Relaxed point defects in MoPt3Si4 (Pnma)

Each is one defect in a periodic cell, named by the atoms that it adds and removes. Nearby atoms may have rearranged, and its site needn't be the most stable one. Unless it was free, the lattice is the bulk crystal's, which may come from another functional.

One interstitial H atom (HMo8Pt24Si32), relaxed in r2SCAN with the lattice free:
65
Lattice="-0.026 -3.4972 -24.4669 5.5142 0.0034 -24.4614 0.0532 -0.0087 48.935" pbc="T T T"
Pt 5.469 -2.602 -34.893
Si 3.701 -2.596 -33.156
Si 3.748 -2.594 -29.999
Pt 2.746 -2.611 -26.249
Si 3.762 -2.61 -23.967
Si 0.879 -2.61 -21.764
Si 4.536 -0.86 -20.879
Pt 2.778 -2.611 -20.307
Si 4.599 -0.86 -17.739
Mo 2.784 -2.61 -17.369
Pt 0.003 -2.61 -16.373
Si 3.641 -2.61 -14.914
Pt 2.777 -0.859 -13.414
Si 0.977 -2.609 -12.711
Si 4.532 -0.858 -11.764
Pt 2.728 -2.611 -11.05
Pt 5.494 -2.607 -10.42
Si 1.864 -0.861 -9.563
Si 3.745 -2.627 -8.676
Pt 5.492 -0.839 -8.109
Mo 2.732 -0.852 -7.095
Si 0.906 -2.627 -6.746
Si 3.718 -2.626 -5.498
H 1.762 -0.381 -5.541
Mo 0.009 -0.848 -5.116
Pt 2.814 -0.866 -4.088
Si 1.027 -2.627 -3.533
Si 4.697 -0.862 -2.648
Pt 2.769 -2.631 -1.79
Pt 0.002 -2.61 -1.165
Si 1.806 -0.871 -0.449
Si 3.784 -2.617 0.502
Pt 0.047 -0.862 1.197
Pt 2.816 -0.864 1.834
Si 0.905 -2.613 2.704
Si 4.562 -0.865 3.587
Pt 2.805 -2.614 4.16
Mo 0.044 -2.614 5.155
Si 1.857 -0.864 5.531
Si 4.626 -0.864 6.728
Mo 2.811 -2.614 7.099
Pt 0.03 -2.614 8.094
Si 1.786 -0.863 8.671
Si 3.668 -2.614 9.554
Pt 0.035 -0.863 10.418
Pt 2.804 -0.863 11.054
Si 1.002 -2.614 11.756
Si 4.559 -0.861 12.703
Pt 2.753 -2.613 13.415
Si 1.889 -0.861 14.909
Pt 5.543 -0.876 16.377
Mo 2.747 -0.875 17.375
Si 0.89 -2.59 17.672
Mo 0.033 -0.875 19.333
Pt 2.81 -0.895 20.333
Si 1.023 -2.587 20.973
Si 4.696 -0.871 21.811
Pt 0.026 -2.618 23.312
Si 1.831 -0.871 24.028
Pt 0.072 -0.866 25.668
Pt 2.844 -0.87 26.307
Mo 0.07 -2.619 29.623
Si 1.884 -0.868 29.998
Si 1.813 -0.868 33.138
Pt 0.062 -0.868 34.885

One interstitial He atom (HeMo16Pt48Si64), relaxed in r2SCAN with the lattice free:
129
Lattice="-0.0073 -6.9941 -24.4922 5.5324 -0.0001 -24.4905 0.0147 0.0002 48.9843" pbc="T T T"
Pt 5.52 -6.173 -34.902
Si 3.761 -6.132 -33.168
Pt 5.521 -4.377 -32.597
Si 3.696 -6.124 -30.022
Mo 5.509 -4.374 -29.647
Si 4.649 -4.374 -27.19
Pt 2.735 -6.123 -26.317
Pt 5.506 -6.122 -25.687
Pt 5.506 -2.625 -25.688
Si 3.751 -6.122 -24.034
Si 3.752 -2.626 -24.034
Pt 2.78 -4.374 -22.693
Si 0.868 -6.122 -21.821
Si 4.528 -4.374 -20.943
Si 4.529 -0.878 -20.943
Pt 2.766 -6.12 -20.361
Pt 2.765 -2.626 -20.36
Mo 0.005 -6.122 -19.365
Si 1.819 -4.372 -18.985
Si 4.588 -4.37 -17.8
Si 4.589 -0.882 -17.8
Mo 2.78 -6.12 -17.418
Mo 2.771 -2.626 -17.411
Pt 0.001 -6.131 -16.429
Si 1.759 -4.374 -15.835
Si 3.654 -6.111 -14.966
Si 3.648 -2.627 -14.956
Pt 0.046 -4.438 -14.082
Pt 2.807 -4.37 -13.445
Pt 2.806 -0.884 -13.445
Si 1.051 -2.626 -12.762
Si 0.994 -6.138 -12.713
Si 4.553 -4.359 -11.789
Si 4.552 -0.892 -11.789
Pt 2.752 -6.104 -11.063
Pt 2.75 -2.627 -11.062
Pt 5.527 -6.071 -10.41
Pt 5.505 -2.625 -10.436
Si 1.882 -4.364 -9.559
Si 1.882 -0.889 -9.56
Si 3.768 -6.113 -8.676
Si 3.767 -2.626 -8.675
Pt 5.531 -4.363 -8.086
Pt 5.531 -0.888 -8.086
Mo 2.745 -4.372 -7.1
Mo 2.745 -0.88 -7.1
Si 0.933 -6.124 -6.723
Si 0.928 -2.626 -6.729
Si 3.703 -6.121 -5.53
Si 3.702 -2.626 -5.53
Mo 5.518 -4.373 -5.15
Mo 5.518 -0.878 -5.15
Pt 2.757 -4.374 -4.156
Pt 2.757 -0.877 -4.156
Si 0.995 -6.122 -3.576
Si 0.996 -2.626 -3.577
Si 4.655 -4.374 -2.696
Si 4.655 -0.877 -2.696
Pt 2.743 -6.123 -1.825
Pt 2.743 -2.626 -1.825
Pt 5.513 -6.123 -1.195
Pt 5.513 -2.625 -1.193
Si 1.772 -4.375 -0.485
Si 1.772 -0.877 -0.485
Si 3.758 -6.124 0.459
Si 3.758 -2.626 0.46
Pt 0.017 -4.374 1.168
Pt 0.017 -0.877 1.169
Pt 2.787 -4.377 1.799
Pt 2.788 -0.876 1.799
Si 0.875 -6.123 2.672
Si 0.876 -2.626 2.67
Si 4.534 -4.374 3.551
Si 4.534 -0.878 3.551
Pt 2.773 -6.126 4.131
Pt 2.773 -2.626 4.127
Mo 0.013 -6.123 5.127
Mo 0.015 -2.626 5.123
Si 1.828 -4.377 5.501
Si 1.828 -0.875 5.5
Si 4.6 -4.372 6.704
Si 4.6 -0.88 6.704
Mo 2.787 -6.126 7.074
Mo 2.777 -2.626 7.067
Pt 0.009 -6.114 8.063
Pt 0.003 -2.626 8.068
Pt 5.528 -2.626 8.097
Si 1.764 -4.382 8.652
Si 1.763 -0.87 8.652
Si 3.661 -6.137 9.526
Si 3.579 -2.626 9.477
Pt 0.031 -4.362 10.415
Pt 0.03 -0.889 10.415
Pt 2.786 -4.44 11.039
Pt 2.785 -0.814 11.039
He 4.354 -2.626 11.616
Si 1.001 -6.108 11.779
Si 1.04 -2.626 11.757
Si 4.557 -4.462 12.745
Si 4.558 -0.789 12.745
Pt 2.759 -6.144 13.429
Pt 2.721 -2.628 13.484
Pt 5.509 -2.625 14.031
Si 1.899 -4.389 14.946
Si 1.899 -0.864 14.946
Si 3.785 -2.626 15.814
Pt 5.536 -0.874 16.387
Mo 2.761 -4.378 17.394
Mo 2.761 -0.874 17.394
Si 0.94 -6.122 17.77
Si 0.953 -2.626 17.781
Si 3.71 -2.626 18.964
Mo 5.524 -0.877 19.337
Pt 2.766 -4.375 20.337
Pt 2.766 -0.877 20.337
Si 1.002 -6.123 20.916
Si 1.002 -2.626 20.919
Si 4.663 -0.877 21.794
Pt 2.75 -2.626 22.668
Si 1.779 -4.374 24.008
Si 1.779 -0.878 24.008
Pt 0.024 -4.373 25.663
Pt 0.024 -0.877 25.663
Pt 2.795 -0.878 26.292
Si 0.882 -2.626 27.167
Mo 0.021 -2.626 29.622
Si 1.833 -0.88 30
Si 1.774 -0.878 33.15
Pt 0.06 -0.813 34.903

One interstitial N atom (Mo16NPt48Si64), relaxed in r2SCAN with the lattice free:
129
Lattice="5.5154 0.0001 24.379 0.0096 7.0555 -24.3812 -0.0191 0.0001 48.7624" pbc="T T T"
Pt 0.014 6.173 -13.985
Si 1.874 6.173 -9.527
Mo 2.734 6.173 -7.067
Si 0.921 4.41 -6.7
Pt 2.747 6.173 -4.141
Si 0.995 4.411 -3.563
Pt 2.731 4.419 -1.817
Si 1.781 2.646 -0.493
Si 1.751 6.173 -0.461
Pt 0.024 2.605 1.138
Pt 0.034 6.173 1.29
Pt 2.785 6.173 1.79
Si 0.9 0.849 2.659
Si 0.858 4.306 2.676
Si 4.538 6.173 3.534
Pt 2.752 4.437 4.12
Mo 0.033 0.81 5.109
Mo 0.017 4.085 5.083
N 0.022 6.173 5.215
Si 1.872 2.579 5.461
Si 1.813 6.173 5.469
Si 4.575 6.173 6.674
Mo 2.754 4.418 7.05
Pt -0.003 0.849 8.073
Pt -0.002 4.386 8.052
Si 1.745 2.637 8.619
Si 1.727 6.173 8.615
Si 3.612 4.416 9.51
Pt 0.007 2.636 10.383
Pt 0.007 6.173 10.376
Pt 2.769 2.651 11.007
Pt 2.765 6.173 11.011
Si 0.974 0.88 11.713
Si 0.972 4.407 11.703
Si 4.519 2.649 12.662
Si 4.519 6.173 12.665
Pt 2.723 0.881 13.366
Pt 2.721 4.409 13.368
Pt 5.485 4.408 13.998
Si 1.865 2.644 14.854
Si 1.866 6.173 14.854
Si 3.741 0.882 15.74
Si 3.738 4.41 15.742
Pt 5.495 2.646 16.315
Pt 5.496 6.173 16.317
Mo 2.723 2.644 17.314
Mo 2.721 6.173 17.316
Si 0.911 0.88 17.681
Si 0.909 4.407 17.677
Si 3.678 0.882 18.879
Si 3.674 4.409 18.88
Mo 5.491 2.648 19.247
Mo 5.49 6.173 19.248
Pt 2.739 2.644 20.247
Pt 2.74 6.173 20.249
Si 0.985 0.879 20.818
Si 0.987 4.41 20.816
Si 4.636 2.648 21.705
Si 4.638 6.173 21.711
Pt 2.721 0.87 22.564
Pt 2.741 4.406 22.568
Pt 5.494 0.876 23.171
Pt 5.494 4.418 23.213
Si 1.771 2.644 23.888
Si 1.776 6.173 23.891
Si 3.74 0.87 24.84
Si 3.749 4.395 24.862
Pt 0.014 2.685 25.52
Pt 0.013 6.173 25.527
Pt 2.779 2.63 26.188
Pt 2.785 6.173 26.155
Si 0.891 4.441 27.04
Si 0.848 0.984 27.057
Si 4.527 2.526 27.9
Si 4.548 6.173 28.004
Pt 2.742 0.853 28.501
Pt 2.814 4.452 28.488
Mo 0.007 1.205 29.465
Mo 0.024 4.48 29.49
Si 1.862 2.711 29.842
Si 1.835 6.173 29.877
Si 4.568 2.573 31.078
Si 4.608 6.173 31.132
Mo 2.745 0.872 31.431
Mo 2.782 4.415 31.437
Pt -0.012 0.904 32.433
Pt -0.013 4.441 32.455
Si 1.736 2.653 33
Si 1.756 6.173 33.016
Si 3.602 0.873 33.891
Si 3.62 4.4 33.899
Pt -0.003 2.654 34.765
Pt 2.759 2.639 35.388
Pt 2.764 6.173 35.39
Si 0.963 0.883 36.085
Si 0.964 4.41 36.094
Si 4.51 2.641 37.043
Si 4.512 6.173 37.044
Pt 2.711 0.881 37.749
Pt 2.714 4.409 37.747
Pt 5.475 0.881 38.379
Pt 5.476 4.407 38.371
Si 1.855 2.646 39.235
Si 3.729 0.88 40.124
Si 3.731 4.408 40.122
Pt 5.485 2.644 40.696
Pt 5.486 6.173 40.691
Mo 2.713 2.646 41.695
Si 0.9 0.883 42.058
Si 3.665 0.881 43.261
Si 3.669 4.408 43.26
Mo 5.482 2.642 43.628
Mo 5.484 6.173 43.619
Pt 2.729 2.646 44.628
Si 0.977 0.88 45.198
Si 4.626 2.642 46.086
Si 4.626 6.173 46.074
Pt 2.732 0.884 46.95
Pt 5.485 0.872 47.595
Pt 5.484 4.414 47.552
Si 3.739 0.895 49.243
Si 3.73 4.42 49.221
Pt 2.769 2.66 50.569
Si 4.517 2.764 52.282
Pt 2.804 0.838 52.869
Si 4.559 2.717 55.459
Mo 2.772 0.875 55.818
Si 3.61 0.89 58.281
Pt 5.466 0.883 62.752

One interstitial P atom (Mo16PPt48Si64), relaxed in r2SCAN with the lattice free:
129
Lattice="-0.0118 -6.9914 -24.5639 5.5445 0 -24.5612 0.0235 0 49.1278" pbc="T T T"
Mo 5.507 -6.09 -43.989
Pt 5.509 -6.073 -41.003
Pt 5.537 -4.368 -38.615
Pt 5.498 -6.083 -34.996
Si 3.747 -6.102 -33.249
Pt 5.513 -4.353 -32.671
Si 3.682 -6.104 -30.11
Mo 5.499 -4.356 -29.729
Si 4.635 -4.357 -27.278
Pt 2.713 -6.107 -26.416
Pt 5.495 -6.105 -25.774
Pt 5.49 -2.61 -25.767
Si 3.729 -6.119 -24.143
Si 3.727 -2.617 -24.123
Pt 5.537 -4.357 -23.398
Pt 2.761 -4.392 -22.806
Si 0.844 -6.102 -21.902
Si 4.536 -0.862 -21.058
Si 4.544 -4.396 -21.043
Pt 2.76 -2.731 -20.494
Pt 2.734 -6.094 -20.441
Mo 5.542 -6.175 -19.436
Mo 5.519 -2.625 -19.425
Si 1.79 -4.366 -19.028
Si 4.568 -4.367 -17.84
Si 4.639 -0.862 -17.788
Mo 2.718 -6.122 -17.459
Mo 2.756 -2.567 -17.417
Pt 5.512 -6.025 -16.375
Pt 5.521 -2.641 -16.439
Si 1.741 -4.363 -15.815
Si 3.595 -6.121 -14.955
Si 3.693 -2.644 -14.916
Pt 5.548 -4.347 -14.051
Pt 2.768 -4.364 -13.455
Pt 2.817 -0.862 -13.335
Si 0.965 -6.11 -12.719
Si 0.963 -2.61 -12.709
Si 4.52 -4.369 -11.774
Si 4.584 -0.862 -11.742
Pt 2.725 -6.11 -11.075
Pt 2.729 -2.624 -11.06
Pt 5.499 -6.114 -10.437
Pt 5.51 -2.631 -10.432
Si 1.873 -4.361 -9.563
Si 1.872 -0.862 -9.564
Si 3.755 -6.108 -8.687
Si 3.758 -2.613 -8.685
Pt 5.524 -4.362 -8.107
Pt 5.524 -0.862 -8.112
Mo 2.733 -4.359 -7.112
Mo 2.735 -0.862 -7.114
Si 0.913 -6.105 -6.736
Si 0.918 -2.608 -6.733
Si 3.693 -6.106 -5.545
Si 3.693 -2.61 -5.546
Mo 5.51 -4.359 -5.166
Mo 5.511 -0.862 -5.167
Pt 2.744 -4.357 -4.172
Pt 2.744 -0.862 -4.175
Si 0.978 -6.105 -3.593
Si 0.976 -2.609 -3.594
Si 4.646 -4.358 -2.714
Si 4.647 -0.862 -2.718
Pt 2.725 -2.608 -1.852
Pt 2.726 -6.099 -1.842
Pt 5.502 -6.105 -1.203
Pt 5.507 -2.609 -1.21
Si 1.75 -4.35 -0.505
Si 1.748 -0.862 -0.511
Si 3.739 -6.098 0.44
Si 3.741 -2.595 0.42
Pt 5.548 -4.357 1.166
Pt 0 -0.862 1.158
Pt 2.773 -4.323 1.758
Pt 2.772 -0.862 1.776
Si 0.863 -6.103 2.638
Si 0.856 -2.613 2.662
Si 4.556 -4.318 3.521
Si 4.524 -0.862 3.478
Pt 2.772 -5.984 4.07
Pt 2.745 -2.62 4.123
Mo 5.554 -2.54 5.128
Si 1.801 -4.349 5.536
Si 1.73 -0.862 5.454
P 4.237 -0.862 6.446
Si 4.58 -4.348 6.724
Mo 2.768 -6.147 7.147
Mo 2.73 -2.592 7.105
Pt 5.523 -2.689 8.189
Si 1.752 -4.352 8.748
Si 1.71 -0.862 8.732
Si 3.705 -6.071 9.648
Si 3.607 -2.594 9.609
Pt 0.018 -0.862 10.484
Pt 2.78 -4.351 11.109
Pt 2.793 -0.862 11.117
Si 0.977 -2.605 11.845
Si 0.975 -6.105 11.855
Si 4.532 -4.346 12.79
Si 4.547 -0.862 12.769
Pt 2.741 -6.091 13.504
Pt 2.736 -2.604 13.489
Pt 5.511 -2.601 14.126
Si 1.884 -4.353 15.001
Si 1.885 -0.862 15.002
Si 3.767 -2.607 15.877
Pt 5.536 -0.862 16.457
Mo 2.745 -4.355 17.452
Mo 2.743 -0.862 17.452
Si 0.929 -6.107 17.831
Si 0.925 -2.61 17.828
Si 3.704 -2.608 19.019
Mo 5.522 -0.862 19.4
Pt 2.756 -4.357 20.392
Pt 2.756 -0.862 20.396
Si 0.988 -6.106 20.97
Si 0.99 -2.61 20.971
Si 4.657 -0.862 21.853
Pt 2.738 -2.616 22.722
Si 1.761 -4.365 24.059
Si 1.772 -0.862 24.053
Pt 0.017 -0.862 25.712
Pt 2.8 -0.862 26.346
Si 0.874 -2.612 27.202
Si 2.146 -0.862 29.738
Si 0.863 -0.862 31.575
Si 2.018 -0.862 33.576
Pt 0.05 -0.862 35.033

One interstitial B atom (BMo16Pt48Si64), relaxed in r2SCAN with the lattice free:
129
Lattice="5.4998 0 24.4893 0.045 6.9844 -24.4995 -0.0899 0 48.9991" pbc="T T T"
Pt 0.089 6.111 -14.088
Pt 0.04 4.365 -10.471
Si 1.964 6.114 -9.573
Pt 0.045 2.706 -8.098
Pt 0.045 6.025 -8.098
Mo 2.841 6.129 -7.125
Si 1.199 4.365 -6.588
Pt 2.761 6.115 -4.169
Si 0.987 4.365 -3.552
Pt 2.735 4.365 -1.824
Si 1.769 2.634 -0.46
Si 1.769 6.097 -0.46
Pt 0.013 2.621 1.185
Pt 0.013 6.11 1.185
Pt 2.789 6.11 1.817
Si 0.878 0.873 2.688
Si 0.876 4.365 2.692
Si 4.542 6.111 3.557
Pt 2.779 4.365 4.144
Mo 0.021 0.872 5.143
Mo 0.019 4.365 5.146
Si 1.836 2.619 5.521
Si 1.836 6.112 5.521
Si 4.613 6.111 6.702
Mo 2.8 4.365 7.084
Pt 0.02 0.871 8.086
Pt 0.019 4.365 8.096
Si 1.781 2.618 8.665
Si 1.781 6.113 8.665
Si 3.666 4.365 9.531
Pt 0.037 2.604 10.429
Pt 0.037 6.127 10.429
Pt 2.807 2.617 11.033
Pt 2.807 6.114 11.033
Si 0.98 4.365 11.745
Si 1.022 0.861 11.764
Si 4.574 2.623 12.67
Si 4.574 6.108 12.67
Pt 2.778 0.879 13.417
Pt 2.752 4.365 13.356
Pt 0.007 0.824 14.074
Pt 0.001 4.365 14.056
Si 1.878 2.607 14.897
Si 1.878 6.124 14.897
Si 3.667 4.365 15.622
Si 3.811 0.891 15.789
Pt 0.024 2.598 16.388
Pt 0.024 6.133 16.388
Mo 2.796 2.681 17.37
Mo 2.796 6.05 17.37
B 4.568 4.365 17.6
Si 0.931 0.85 17.766
Si 0.902 4.365 17.758
Si 3.681 0.872 18.96
Mo 5.445 2.677 19.323
Si 3.439 4.365 19.25
Mo 5.445 6.054 19.323
Pt 2.697 2.528 20.393
Pt 2.697 6.203 20.393
Si 0.915 0.837 20.947
Si 0.924 4.365 20.963
Si 4.604 2.616 21.827
Si 4.604 6.115 21.827
Pt 2.692 0.844 22.698
Pt 2.678 4.365 22.691
Pt 5.468 0.87 23.305
Pt 5.457 4.365 23.309
Si 1.728 2.611 24.029
Si 1.728 6.12 24.029
Si 3.715 0.866 24.968
Si 3.709 4.365 24.975
Pt -0.029 2.619 25.68
Pt -0.029 6.112 25.68
Pt 2.743 2.613 26.311
Pt 2.743 6.118 26.311
Si 0.833 0.873 27.187
Si 0.833 4.365 27.186
Si 4.495 2.619 28.058
Si 4.495 6.112 28.058
Pt 2.735 0.873 28.643
Pt 2.734 4.365 28.64
Mo -0.024 0.874 29.643
Mo -0.025 4.365 29.641
Si 1.792 2.62 30.021
Si 1.792 6.111 30.021
Si 4.571 2.62 31.205
Si 4.571 6.111 31.205
Mo 2.756 0.874 31.586
Mo 2.76 4.365 31.586
Pt -0.025 0.875 32.586
Pt -0.025 4.365 32.584
Si 1.743 2.62 33.165
Si 1.743 6.11 33.165
Si 3.622 0.874 34.036
Si 3.622 4.365 34.04
Pt -0.001 2.62 34.911
Pt 2.776 2.621 35.553
Pt 2.776 6.11 35.553
Si 0.977 0.886 36.263
Si 0.982 4.365 36.251
Si 4.534 2.599 37.213
Si 4.534 6.132 37.213
Pt 2.733 0.867 37.917
Pt 2.731 4.365 37.927
Pt -0.038 0.922 38.573
Si 1.874 2.617 39.427
Si 3.766 0.856 40.288
Si 3.772 4.365 40.284
Mo 2.751 2.602 41.874
Si 0.886 0.896 42.265
Si 3.636 0.875 43.459
Si 3.671 4.365 43.486
Mo 5.442 2.604 43.84
Mo 5.442 6.127 43.84
Pt 2.671 2.616 44.83
Si 0.87 0.909 45.446
Si 4.558 2.617 46.299
Si 4.558 6.113 46.299
Pt 2.647 0.903 47.197
Pt 5.423 0.876 47.804
Pt 5.415 4.365 47.806
Si 3.67 0.88 49.468
Si 3.667 4.365 49.468
Pt 2.699 2.621 50.816
Si 4.452 2.62 52.556
Pt 2.69 0.874 53.143
Si 4.523 2.62 55.701
Mo 2.711 0.872 56.085
Si 3.577 0.872 58.536

One interstitial O atom (Mo16OPt48Si64), relaxed in r2SCAN with the lattice free:
129
Lattice="5.4971 0.0457 24.543 -0.0413 7.0347 24.5655 -0.0919 0.0841 49.1067" pbc="T T T"
Mo 0.002 0.906 5.172
Pt -0.014 2.647 10.467
Si 0.961 0.904 11.81
Si 0.909 0.897 17.798
Si 0.976 0.893 20.947
Si 0.974 4.393 20.955
Pt 2.729 0.934 22.704
Pt -0.039 4.39 23.339
Si 1.744 2.672 24.039
Si 3.763 0.943 24.996
Pt 0.025 2.639 25.714
Pt 0 6.125 25.755
Pt 2.782 2.731 26.364
Si 1.154 0.853 26.877
Si 0.785 4.381 27.278
Pt 2.719 0.969 28.736
Pt 2.67 4.411 28.737
Si 1.735 2.691 30.125
Si 1.755 6.187 30.133
Si 4.516 2.69 31.287
Mo 2.689 0.951 31.699
Mo 2.709 4.442 31.692
Pt 5.466 0.952 32.669
Si 1.68 2.706 33.274
Si 1.696 6.2 33.274
Si 3.57 0.952 34.137
Si 3.574 4.445 34.144
Pt -0.058 2.708 35.04
Pt -0.057 6.2 35.033
Pt 2.713 2.697 35.648
Pt 2.713 6.189 35.657
Si 0.911 0.945 36.361
Si 0.916 4.449 36.372
Si 4.47 2.693 37.297
Pt 2.669 0.946 38.012
Pt 2.674 4.442 38.021
Pt 5.442 0.947 38.637
Si 1.818 2.69 39.519
Si 1.819 6.189 39.527
Si 3.698 0.943 40.391
Si 3.697 4.437 40.399
Pt 5.462 2.693 40.972
Mo 2.681 2.686 41.976
Mo 2.681 6.181 41.982
Si 0.866 0.931 42.344
Si 0.866 4.431 42.351
Si 3.642 0.933 43.538
Si 3.635 4.433 43.553
Mo 5.454 2.687 43.917
Pt 2.701 2.674 44.927
Pt 2.698 6.184 44.937
Si 0.943 0.929 45.499
Si 0.938 4.413 45.496
Si 4.604 2.673 46.384
Si 4.602 6.178 46.38
Pt 2.679 0.932 47.277
Pt 2.699 4.419 47.264
Pt 5.449 0.898 47.851
Si 1.733 2.669 48.629
Si 1.772 6.172 48.559
Si 3.751 0.922 49.576
Si 3.716 4.416 49.552
Pt -0.011 5.984 50.049
Pt -0.036 2.669 50.28
Pt 2.751 2.693 50.927
Pt 2.747 6.216 50.901
Si 0.791 0.946 51.803
Si 0.761 4.455 51.791
O 5.426 0.397 52.399
Si 4.448 6.244 52.695
Si 4.332 2.81 52.784
Pt 2.654 0.961 53.296
Pt 2.63 4.522 53.269
Mo 5.427 4.521 54.292
Mo 5.436 1.051 54.391
Si 1.721 2.737 54.651
Si 1.698 6.249 54.684
Si 4.491 2.767 55.905
Si 4.466 6.251 55.855
Mo 2.67 0.992 56.244
Mo 2.657 4.491 56.241
Pt 5.424 4.515 57.248
Pt 5.42 0.996 57.277
Si 1.641 2.736 57.819
Si 1.636 6.229 57.833
Si 3.512 0.992 58.704
Si 3.521 4.495 58.7
Pt -0.105 6.228 59.589
Pt 2.666 2.744 60.202
Pt 2.668 6.24 60.208
Si 0.868 4.479 60.921
Si 4.423 2.739 61.858
Si 4.426 6.237 61.859
Pt 2.625 0.989 62.566
Pt 2.627 4.485 62.572
Pt 5.395 0.981 63.189
Pt 5.399 4.487 63.197
Si 1.77 2.734 64.074
Si 1.772 6.229 64.079
Si 3.652 0.981 64.945
Si 3.654 4.48 64.949
Pt 5.417 2.731 65.516
Pt 5.419 6.229 65.529
Mo 2.636 2.73 66.525
Mo 2.64 6.223 66.532
Si 0.823 4.475 66.918
Si 3.587 0.976 68.09
Si 3.601 4.474 68.095
Mo 5.409 2.713 68.452
Mo 5.417 6.22 68.472
Pt 2.643 2.734 69.469
Pt 2.656 6.224 69.478
Si 4.554 2.666 70.885
Si 4.559 6.185 70.93
Pt 2.628 4.516 71.818
Pt 5.407 4.348 72.336
Pt 5.407 0.956 72.436
Si 1.654 6.237 73.192
Si 3.651 4.509 74.067
Pt 2.68 6.256 75.48
Si 4.401 2.77 77.238
Si 4.305 6.175 77.238
Mo 5.385 4.517 78.841
Si 4.444 6.282 80.42
Pt 5.377 4.523 81.783
Si 4.381 6.271 86.414
Pt 5.353 4.519 87.749
Pt 5.372 6.265 90.082
Mo 5.363 6.265 93.029

One interstitial S atom (Mo16Pt48SSi64), relaxed in r2SCAN with the lattice free:
129
Lattice="5.532 0 24.6727 0.0185 7.0059 -24.6769 -0.037 0 49.3538" pbc="T T T"
Si 0.309 4.378 -12.931
Si 1.899 6.215 -9.478
Mo 2.773 6.177 -7.034
Si 0.971 4.378 -6.717
Pt 2.773 6.142 -4.119
Si 1.014 4.378 -3.564
Pt 2.757 4.378 -1.806
Si 1.792 2.622 -0.478
Si 1.792 6.133 -0.478
Pt 0.035 2.627 1.173
Pt 0.035 6.129 1.173
Pt 2.813 6.134 1.803
Si 0.893 0.875 2.673
Si 0.895 4.378 2.673
Si 4.562 6.129 3.553
Pt 2.797 4.378 4.128
Mo 0.034 0.876 5.126
Mo 0.031 4.378 5.125
Si 1.849 2.632 5.498
Si 1.849 6.123 5.498
Si 4.636 6.121 6.697
Mo 2.813 4.378 7.08
Pt 0.026 0.899 8.057
Pt 0.038 4.378 8.058
Si 1.769 2.634 8.669
Si 1.769 6.122 8.669
Si 3.637 4.378 9.526
Pt 5.535 6.264 10.401
Pt 0.077 2.664 10.503
Pt 0.077 6.092 10.503
Pt 2.791 2.708 11.118
Pt 2.791 6.048 11.118
Si 1.045 0.877 11.849
Si 1.006 4.378 11.868
Si 4.488 2.568 12.843
Si 4.488 6.187 12.843
Pt 2.797 0.822 13.524
Pt 2.727 4.378 13.593
Pt 0.029 0.814 14.223
Pt 5.47 4.378 14.179
Si 1.88 2.603 15.07
Si 1.88 6.152 15.07
Si 3.778 0.869 15.978
Si 3.763 4.378 15.966
Pt -0.002 2.609 16.559
Pt 5.524 2.627 16.595
Pt -0.002 6.146 16.559
Pt 5.524 6.129 16.595
Mo 2.748 2.628 17.559
Mo 2.748 6.128 17.559
Si 0.935 4.378 17.938
Si 0.928 0.883 17.979
Si 3.708 4.378 19.122
Si 3.705 0.893 19.168
Mo 5.526 2.631 19.531
Mo 5.526 6.124 19.531
Pt 2.755 2.642 20.52
Pt 2.755 6.114 20.52
Si 0.991 0.886 21.106
Si 0.985 4.378 21.105
Si 4.658 2.63 21.979
Si 4.658 6.125 21.979
Pt 2.736 0.886 22.863
Pt 2.738 4.378 22.857
Pt 5.513 0.878 23.481
Pt 5.517 4.378 23.482
Si 1.769 2.63 24.199
Si 1.769 6.126 24.199
Si 3.762 0.88 25.14
Si 3.764 4.378 25.136
Pt 0.015 2.627 25.853
Pt 0.015 6.129 25.853
Pt 2.792 2.632 26.478
Pt 2.792 6.124 26.478
Si 0.874 0.875 27.35
Si 0.875 4.378 27.355
Si 4.543 2.626 28.225
Si 4.543 6.129 28.225
Pt 2.778 0.876 28.8
Pt 2.779 4.378 28.808
Mo 0.015 0.874 29.803
Mo 0.023 4.378 29.81
Si 1.838 2.624 30.178
Si 1.838 6.131 30.178
Si 4.587 2.628 31.361
Si 4.587 6.127 31.361
Mo 2.786 0.846 31.732
Mo 2.777 4.378 31.754
Pt 0.008 0.85 32.734
Pt 0 4.378 32.797
Si 1.754 2.596 33.325
Si 1.754 6.16 33.325
Si 3.643 0.723 34.151
Si 3.708 4.378 34.173
Pt 2.876 2.411 35.534
Pt 2.876 6.345 35.534
Si 1.027 0.873 36.526
S 2.323 4.378 36.619
Si 4.601 2.523 37.48
Si 4.601 6.233 37.48
Pt 2.778 0.928 38.201
Pt 2.809 4.378 38.829
Pt 5.52 4.378 38.754
Pt 0.01 0.936 38.9
Si 1.862 2.54 39.875
Si 3.76 0.881 40.655
Si 3.85 4.378 40.873
Mo 2.736 2.578 42.319
Si 0.91 0.866 42.656
Si 3.686 0.857 43.845
Si 3.659 4.378 43.871
Mo 5.489 2.633 44.203
Mo 5.489 6.123 44.203
Pt 2.736 2.614 45.235
Si 0.973 0.864 45.783
Si 4.645 2.625 46.666
Si 4.645 6.131 46.666
Pt 2.718 0.864 47.539
Pt 5.495 0.872 48.158
Pt 5.496 4.378 48.161
Si 3.743 0.87 49.817
Si 3.743 4.378 49.821
Pt 2.776 2.622 51.156
Si 4.525 2.627 52.907
Pt 2.759 0.874 53.477
Si 4.599 2.635 56.051
Mo 2.768 0.904 56.409
Si 3.625 1.026 58.828
Pt 5.498 2.492 59.755
